Relaxed structures from a DFT study of As on Ga's site at the As core of the 90° Shockley partial in GaAs (F-43m)

They can include metastable forms and reference structures, such as a clean host or a free molecule. Learned potentials proposed many of the starting structures, and made any amorphous part.

The defect in the dipole's cell (As289Ga287, charge +2), relaxed in r2SCAN:
576
Lattice="19.6274 -19.6999 0.0151 21.968 19.6999 -0.0305 0 0 16.0337" pbc="T T T"
As 20.441 -16.825 0.031
Ga 22.729 -15.991 0.026
As 15.68 -13.535 0.03
As 22.622 -13.54 0.017
Ga 18 -12.71 0.026
Ga 24.903 -12.683 0.005
As 10.986 -10.278 0.038
As 17.967 -10.251 0.018
Ga 13.313 -9.43 0.013
Ga 20.286 -9.433 0.01
As 20.318 -6.975 0.005
Ga 29.47 -6.24 -0.001
Ga 8.602 -6.134 0.026
Ga 15.7 -6.148 0.008
As 36.189 -3.752 -0.005
As 8.512 -3.67 0.029
As 15.823 -3.688 0.002
Ga 3.817 -2.874 0.026
Ga 18.183 -2.871 0
As 18.52 -0.424 -0.004
As 38.139 -0.435 0.035
Ga 1.118 0.42 0.041
As 35.445 2.808 0.013
As 7.632 2.888 -0.006
As 14.355 3.004 -0.005
Ga 37.746 3.71 0.011
Ga 16.645 3.76 -0.009
As 30.606 6.089 0.026
As 16.711 6.194 -0.002
As 23.584 6.165 -0.01
Ga 32.948 6.924 0.023
Ga 19.005 7.003 -0.011
Ga 25.916 6.972 -0.005
As 25.95 9.434 -0.002
As 19.021 9.451 -0.006
Ga 14.429 10.213 0.012
Ga 21.321 10.272 -0.008
Ga 28.276 10.25 0.012
As 14.394 12.649 0.044
As 21.28 12.729 -0.006
As 28.251 12.718 0.001
Ga 16.667 13.502 -0.012
Ga 23.585 13.542 -0.006
As 23.477 16 -0.008
Ga 18.821 16.809 0
Ga 31.772 -3.079 0.13
As 3.47 -0.419 0.084
Ga 7.905 0.423 0.08
Ga 30.593 3.603 0.06
Ga 13.9 0.621 0.246
As 32.21 -0.704 0.479
Ga 11.627 0.62 1.339
As 34.328 -0.493 1.781
As 12.235 -3.581 1.87
Ga 35.009 -2.869 1.949
As 28.721 -0.487 1.928
Ga 24.324 0.426 1.916
As 10.97 2.938 1.907
Ga 8.704 7.014 1.95
As 16.994 -16.813 2.031
Ga 19.299 -15.98 2.035
As 19.174 -13.531 2.027
As 26.047 -13.503 1.995
Ga 14.472 -12.761 2.037
Ga 21.478 -12.71 2.019
As 14.467 -10.276 2.025
As 21.437 -10.258 2.012
As 28.305 -10.259 1.986
Ga 30.614 -9.507 1.993
Ga 9.819 -9.41 2.038
Ga 16.799 -9.44 2.025
Ga 23.738 -9.433 2.008
As 30.596 -7.085 1.989
As 16.837 -6.97 2.025
As 23.758 -6.983 2.001
As 9.83 -6.915 2.025
Ga 19.173 -6.155 2.012
Ga 26.062 -6.181 1.992
Ga 12.176 -6.07 1.956
As 5.028 -3.678 2.037
As 19.299 -3.693 2.013
As 26.142 -3.726 1.984
Ga 21.637 -2.858 1.993
Ga 28.444 -2.945 1.985
Ga 14.67 -2.826 1.985
As 21.964 -0.409 1.972
Ga 17.482 0.432 2.016
Ga 39.286 0.44 2.006
As 4.245 2.874 2.015
As 17.715 2.882 1.997
As 24.636 2.872 1.974
Ga 34.166 3.494 2.023
Ga 20.024 3.711 1.992
Ga 27.012 3.662 1.98
Ga 6.495 3.762 1.971
Ga 13.217 3.828 1.976
As 34.116 6.021 2.027
As 27.09 6.132 1.992
As 13.272 6.244 2
As 20.128 6.165 1.993
Ga 29.439 6.932 2.032
Ga 15.578 6.995 2.003
Ga 22.438 6.992 1.994
As 15.581 9.43 2.012
As 29.464 9.42 2.015
As 22.473 9.45 1.997
Ga 17.869 10.257 1.998
Ga 24.789 10.268 2
As 17.828 12.708 1.99
As 24.763 12.731 2
Ga 20.115 13.536 1.999
Ga 27.082 13.558 2.008
As 20.004 15.993 1.995
Ga 22.29 16.815 1.995
As 21.981 19.275 2.013
Ga 32.876 -6.288 2.083
Ga 7.349 -2.813 2.071
As 15.177 -0.405 2.065
Ga 4.649 0.43 2.075
As 31.711 2.727 2.103
As 32.818 -3.865 2.165
As 7.037 -0.356 2.21
Ga 30.995 0.348 2.314
As 11.76 -0.371 3.676
As 36.216 -3.694 3.941
Ga 11.171 -2.772 3.926
Ga 27.626 0.398 3.896
As 35.913 0.357 3.866
Ga 9.864 3.815 3.94
As 9.851 6.241 3.948
As 20.449 -16.817 4.043
Ga 22.738 -15.984 4.033
As 15.69 -13.548 4.04
As 22.623 -13.537 4.024
Ga 18.011 -12.715 4.032
Ga 24.912 -12.714 4.013
As 10.985 -10.279 4.036
As 17.973 -10.258 4.024
As 24.866 -10.271 4.009
Ga 27.161 -9.475 3.994
Ga 13.304 -9.4 4.017
Ga 20.291 -9.438 4.017
As 20.322 -6.981 4.012
As 27.155 -7.044 3.995
As 13.323 -6.909 3.994
Ga 29.464 -6.332 3.993
Ga 22.635 -6.153 4.004
Ga 15.678 -6.118 4.025
Ga 8.673 -6.027 4.035
As 29.452 -3.919 3.973
As 22.747 -3.698 3.997
As 15.772 -3.648 4.032
As 8.696 -3.514 4.039
Ga 3.795 -2.886 4.032
Ga 18.153 -2.852 4.013
Ga 25.062 -2.878 3.987
As 3.471 -0.427 4.036
As 25.326 -0.424 3.965
Ga 1.15 0.434 4.024
Ga 20.858 0.43 4.002
As 28.148 2.82 4.007
As 14.294 2.886 3.963
As 21.151 2.878 3.992
As 7.581 2.993 3.997
Ga 16.591 3.701 3.998
Ga 23.487 3.707 3.982
Ga 37.823 3.699 4.022
As 16.685 6.153 4.005
As 23.595 6.167 3.991
Ga 32.944 6.925 4.014
Ga 12.144 7.03 4.001
Ga 18.985 6.977 3.997
Ga 25.928 6.984 3.992
As 19.011 9.43 3.996
As 12.135 9.455 4
As 25.97 9.454 3.999
Ga 14.444 10.217 4.022
Ga 21.312 10.258 4
Ga 28.302 10.288 4.01
As 14.424 12.65 4.047
As 21.274 12.714 4.001
As 28.307 12.775 4.005
Ga 16.683 13.537 3.984
Ga 23.578 13.531 4.003
As 23.463 15.988 4.001
Ga 18.864 16.814 4.01
As 18.501 -0.405 4.057
As 38.323 -0.394 4.106
Ga 14.063 0.423 4.059
As 35.486 2.843 4.07
Ga 30.574 3.592 4.091
As 30.6 6.081 4.061
Ga 31.667 -3.047 4.178
Ga 8.059 0.609 4.271
As 31.176 -0.638 4.669
Ga 10.331 0.613 5.363
As 28.881 -0.619 5.727
As 34.876 -0.432 5.932
As 10.95 2.933 5.92
As 19.178 -13.524 6.042
As 26.051 -13.497 6.029
Ga 14.519 -12.704 6.04
Ga 21.482 -12.708 6.032
As 21.437 -10.257 6.024
As 14.487 -10.237 6.019
As 28.316 -10.249 5.998
Ga 30.618 -9.469 6.02
Ga 9.818 -9.411 6.037
Ga 16.817 -9.424 6.025
Ga 23.738 -9.435 6.011
As 16.85 -6.964 6.016
As 23.756 -6.987 6.009
As 30.614 -7.039 6.019
As 9.829 -6.917 6.037
Ga 19.183 -6.151 6.014
Ga 26.061 -6.197 6
Ga 12.173 -6.068 6.017
As 26.128 -3.75 5.995
As 5.008 -3.703 6.028
As 19.304 -3.694 6.007
As 12.226 -3.575 6.011
Ga 28.43 -3.018 5.957
Ga 21.639 -2.862 6.002
Ga 35.117 -2.937 5.966
Ga 7.32 -2.837 6.026
As 21.958 -0.413 6.004
Ga 24.279 0.442 5.98
As 4.242 2.888 6.026
As 17.698 2.873 6.005
As 24.616 2.885 5.994
Ga 13.24 3.734 5.973
Ga 20.018 3.7 5.995
Ga 26.977 3.698 5.982
Ga 6.507 3.767 6.029
As 34.167 6.147 6.022
As 13.262 6.176 5.989
As 20.124 6.158 6
As 27.076 6.158 6.004
Ga 8.714 7.015 5.968
Ga 15.561 6.977 6.008
Ga 22.438 6.982 5.996
Ga 29.423 6.959 6.038
As 15.577 9.418 6.022
As 22.471 9.441 6.002
As 29.458 9.438 6.021
Ga 17.868 10.249 5.995
Ga 24.788 10.255 6.004
As 17.833 12.701 5.982
As 24.756 12.717 6.005
Ga 20.124 13.528 6.008
Ga 27.073 13.537 6.004
As 20.02 15.987 6.011
Ga 22.308 16.819 6.014
As 22.086 19.287 6.037
As 17.008 -16.803 6.081
Ga 19.312 -15.972 6.057
Ga 32.91 -6.264 6.064
As 32.886 -3.824 6.118
Ga 14.636 -2.794 6.059
As 6.794 -0.414 6.111
Ga 4.499 0.437 6.061
Ga 17.331 0.431 6.061
Ga 39.413 0.469 6.097
As 31.914 2.834 6.121
Ga 34.244 3.687 6.092
As 14.933 -0.341 6.195
Ga 32.573 0.462 6.348
As 10.195 -0.401 7.684
Ga 10.829 -2.799 7.928
As 25.487 -0.418 7.912
Ga 27.882 0.417 7.852
Ga 35.984 0.421 7.937
Ga 9.877 3.783 7.938
As 22.634 -13.529 8.036
Ga 18.013 -12.699 8.047
Ga 24.914 -12.67 8.023
As 10.983 -10.262 8.046
As 17.973 -10.242 8.036
As 24.884 -10.229 8.017
Ga 13.314 -9.424 8.027
Ga 20.292 -9.427 8.028
Ga 27.188 -9.43 8.002
As 20.322 -6.969 8.023
As 27.204 -6.985 8.005
As 13.352 -6.948 8.001
Ga 29.51 -6.197 8.016
Ga 8.601 -6.133 8.042
Ga 15.699 -6.146 8.024
Ga 22.639 -6.148 8.013
As 36.235 -3.773 7.982
As 8.511 -3.669 8.046
As 15.821 -3.687 8.018
As 22.756 -3.688 8.006
As 29.568 -3.74 7.997
Ga 3.826 -2.877 8.049
Ga 18.18 -2.87 8.016
Ga 25.076 -2.86 7.99
As 18.517 -0.423 8.014
As 38.269 -0.432 8.038
Ga 20.841 0.433 7.994
As 7.631 2.891 8.013
As 21.139 2.88 8.003
As 28.183 2.855 7.961
As 14.355 3.003 8.01
Ga 23.474 3.714 7.997
Ga 37.782 3.734 8.049
Ga 16.645 3.76 8.006
As 30.604 6.1 8.038
As 9.845 6.212 7.966
As 16.711 6.194 8.012
As 23.582 6.168 8.007
Ga 32.941 6.949 8.027
Ga 12.144 6.99 7.991
Ga 19.005 7.007 8.003
Ga 25.914 6.975 8.011
As 12.137 9.418 7.994
As 25.949 9.437 8.015
As 19.021 9.455 8.004
Ga 14.433 10.218 8.027
Ga 21.323 10.268 8.009
Ga 28.276 10.251 8.027
As 21.286 12.723 8.013
As 28.25 12.719 8.018
Ga 16.692 13.48 7.991
Ga 23.591 13.538 8.014
As 23.486 15.996 8.018
Ga 18.864 16.799 8.017
As 20.46 -16.819 8.063
Ga 22.744 -15.981 8.051
As 15.691 -13.517 8.053
As 3.515 -0.418 8.117
Ga 1.183 0.431 8.096
Ga 7.903 0.425 8.102
As 35.472 2.842 8.061
Ga 30.587 3.615 8.082
As 14.407 12.657 8.059
Ga 31.881 -3.009 8.18
Ga 13.899 0.621 8.261
As 32.46 -0.616 8.648
Ga 11.626 0.618 9.357
As 34.726 -0.609 9.759
As 12.235 -3.58 9.887
As 28.769 -0.475 9.912
Ga 24.32 0.431 9.93
As 10.971 2.936 9.924
As 19.178 -13.527 10.047
As 26.05 -13.5 10.013
Ga 21.481 -12.706 10.037
As 14.467 -10.261 10.04
As 21.442 -10.253 10.029
As 28.309 -10.255 10.003
Ga 30.619 -9.505 10.008
Ga 16.802 -9.433 10.042
Ga 23.743 -9.428 10.023
As 30.606 -7.08 10.005
As 16.838 -6.965 10.041
As 23.766 -6.977 10.016
As 9.829 -6.911 10.042
Ga 19.174 -6.152 10.028
Ga 26.072 -6.172 10.004
Ga 12.176 -6.068 9.973
As 19.297 -3.69 10.029
As 26.16 -3.716 9.993
Ga 35.106 -3.028 10.005
Ga 21.634 -2.855 10.007
Ga 28.467 -2.935 9.994
Ga 14.67 -2.824 10.002
As 21.961 -0.407 9.987
Ga 17.481 0.433 10.034
As 4.25 2.874 10.041
As 17.714 2.883 10.014
As 24.634 2.876 9.989
Ga 20.022 3.715 10.009
Ga 27.009 3.667 9.997
Ga 6.499 3.765 9.993
Ga 13.217 3.827 9.992
As 27.089 6.136 10.008
As 34.104 6.073 10.026
As 13.273 6.242 10.015
As 20.126 6.169 10.01
Ga 29.437 6.938 10.05
Ga 8.707 7.017 9.967
Ga 15.579 6.992 10.017
Ga 22.438 6.993 10.012
As 15.583 9.426 10.026
As 29.463 9.425 10.031
As 22.472 9.45 10.017
Ga 17.872 10.253 10.014
Ga 24.789 10.267 10.019
As 17.831 12.702 10.012
As 24.763 12.729 10.023
Ga 20.12 13.527 10.018
Ga 27.083 13.556 10.028
As 20.011 15.982 10.023
Ga 22.294 16.815 10.02
As 21.993 19.275 10.036
As 17 -16.812 10.068
Ga 19.302 -15.976 10.062
Ga 14.473 -12.741 10.055
Ga 9.817 -9.404 10.054
Ga 32.891 -6.299 10.104
As 5.03 -3.68 10.062
Ga 7.35 -2.815 10.093
As 15.177 -0.404 10.081
Ga 4.663 0.431 10.115
Ga 39.301 0.438 10.059
As 31.709 2.769 10.129
Ga 34.156 3.575 10.05
As 32.854 -3.869 10.207
As 7.046 -0.356 10.237
Ga 31.021 0.391 10.367
As 11.762 -0.372 11.692
Ga 11.173 -2.772 11.944
Ga 27.643 0.397 11.887
Ga 35.701 0.418 11.93
As 22.62 -13.54 12.042
Ga 18.001 -12.715 12.047
Ga 24.909 -12.717 12.031
As 17.971 -10.257 12.04
As 24.863 -10.274 12.025
Ga 27.158 -9.479 12.01
Ga 13.304 -9.395 12.036
Ga 20.289 -9.438 12.033
As 20.322 -6.981 12.026
As 27.151 -7.048 12.009
As 13.323 -6.905 12.012
Ga 29.461 -6.343 12.008
Ga 22.635 -6.152 12.017
Ga 15.678 -6.115 12.042
As 29.45 -3.93 11.981
As 36.224 -3.757 12.038
As 22.747 -3.696 12.006
As 15.772 -3.646 12.049
Ga 18.153 -2.85 12.03
Ga 25.061 -2.876 11.991
As 25.338 -0.423 11.967
As 38.085 -0.428 11.986
Ga 20.858 0.431 12.02
As 28.147 2.822 12.021
As 14.294 2.885 11.98
As 21.15 2.88 12.008
As 35.422 2.859 12.033
As 7.583 2.991 12.016
Ga 16.59 3.701 12.015
Ga 23.487 3.707 12
Ga 37.758 3.703 12.026
Ga 9.864 3.811 11.957
As 9.85 6.236 11.964
As 16.685 6.152 12.022
As 23.596 6.168 12.01
Ga 32.939 6.938 12.037
Ga 12.142 7.022 12.017
Ga 18.984 6.978 12.016
Ga 25.929 6.983 12.012
As 12.13 9.445 12.016
As 19.009 9.431 12.018
As 25.971 9.453 12.018
Ga 14.44 10.196 12.038
Ga 21.31 10.257 12.021
Ga 28.303 10.287 12.03
As 21.27 12.714 12.025
As 28.308 12.773 12.025
Ga 16.683 13.493 12.024
Ga 23.574 13.531 12.023
As 23.458 15.988 12.027
Ga 18.844 16.818 12.017
As 20.446 -16.823 12.066
Ga 22.733 -15.987 12.055
As 15.68 -13.541 12.053
As 10.983 -10.27 12.053
Ga 8.675 -6.029 12.055
As 8.698 -3.516 12.06
Ga 3.79 -2.886 12.055
As 3.454 -0.428 12.063
As 18.502 -0.404 12.075
Ga 1.124 0.423 12.063
Ga 14.063 0.421 12.076
Ga 30.567 3.61 12.124
As 30.595 6.094 12.079
As 14.421 12.622 12.068
Ga 31.663 -3.06 12.206
Ga 8.064 0.608 12.298
As 31.138 -0.653 12.658
Ga 10.331 0.612 13.378
As 28.857 -0.638 13.733
As 10.951 2.931 13.937
As 26.046 -13.503 14.046
Ga 21.467 -12.721 14.047
As 21.428 -10.267 14.04
As 28.306 -10.262 14.015
As 14.484 -10.239 14.037
Ga 30.608 -9.488 14.036
Ga 16.814 -9.426 14.042
Ga 23.728 -9.444 14.027
As 30.593 -7.064 14.036
As 16.85 -6.965 14.033
As 23.746 -6.995 14.023
Ga 19.183 -6.152 14.029
Ga 26.05 -6.207 14.014
Ga 12.174 -6.069 14.036
As 26.106 -3.76 14.002
As 5.007 -3.705 14.047
As 19.306 -3.694 14.022
As 12.227 -3.576 14.03
Ga 28.406 -3.04 13.96
Ga 21.642 -2.862 14.015
Ga 35.054 -2.931 14.023
Ga 7.318 -2.836 14.044
As 34.752 -0.473 13.957
As 21.965 -0.414 14.017
Ga 24.29 0.439 13.99
Ga 39.207 0.417 14.033
As 4.241 2.883 14.043
As 17.698 2.873 14.023
As 24.617 2.882 14.01
Ga 13.24 3.732 13.99
Ga 20.018 3.7 14.013
Ga 26.978 3.692 14.002
Ga 6.505 3.762 14.045
As 34.156 6.144 14.04
As 13.261 6.174 14.007
As 20.124 6.158 14.018
As 27.079 6.153 14.023
Ga 8.709 7.005 13.984
Ga 15.56 6.972 14.027
Ga 22.438 6.981 14.015
As 15.574 9.411 14.043
As 22.47 9.44 14.022
As 29.459 9.438 14.042
Ga 17.865 10.242 14.023
Ga 24.787 10.254 14.022
As 17.826 12.691 14.027
As 24.755 12.716 14.023
Ga 20.109 13.538 14.026
Ga 27.072 13.536 14.023
As 19.994 15.996 14.03
Ga 22.28 16.826 14.029
As 21.953 19.284 14.028
As 16.96 -16.824 14.069
Ga 19.272 -15.994 14.063
As 19.16 -13.541 14.055
Ga 14.507 -12.706 14.055
Ga 9.821 -9.417 14.061
As 9.831 -6.921 14.058
Ga 32.89 -6.301 14.077
As 32.849 -3.877 14.138
Ga 14.637 -2.794 14.077
As 6.786 -0.416 14.129
Ga 4.491 0.431 14.082
Ga 17.331 0.431 14.08
As 31.899 2.821 14.129
Ga 34.228 3.683 14.069
Ga 29.425 6.96 14.061
As 14.933 -0.341 14.213
Ga 32.484 0.424 14.35
As 10.198 -0.4 15.699
Ga 10.83 -2.799 15.945
As 25.487 -0.425 15.928
Ga 27.884 0.406 15.877
As 24.868 -10.245 16.033
Ga 27.17 -9.453 16.019
As 13.353 -6.953 16.02
As 27.172 -7.014 16.022
Ga 22.635 -6.153 16.03
As 29.485 -3.802 16.008
As 22.752 -3.692 16.023
Ga 25.073 -2.868 16.008
Ga 35.789 0.342 16.016
Ga 20.847 0.43 16.009
As 28.186 2.845 15.98
As 21.141 2.877 16.02
Ga 23.476 3.71 16.015
Ga 9.877 3.781 15.954
As 9.843 6.21 15.983
Ga 12.142 6.987 16.008
As 12.133 9.414 16.012
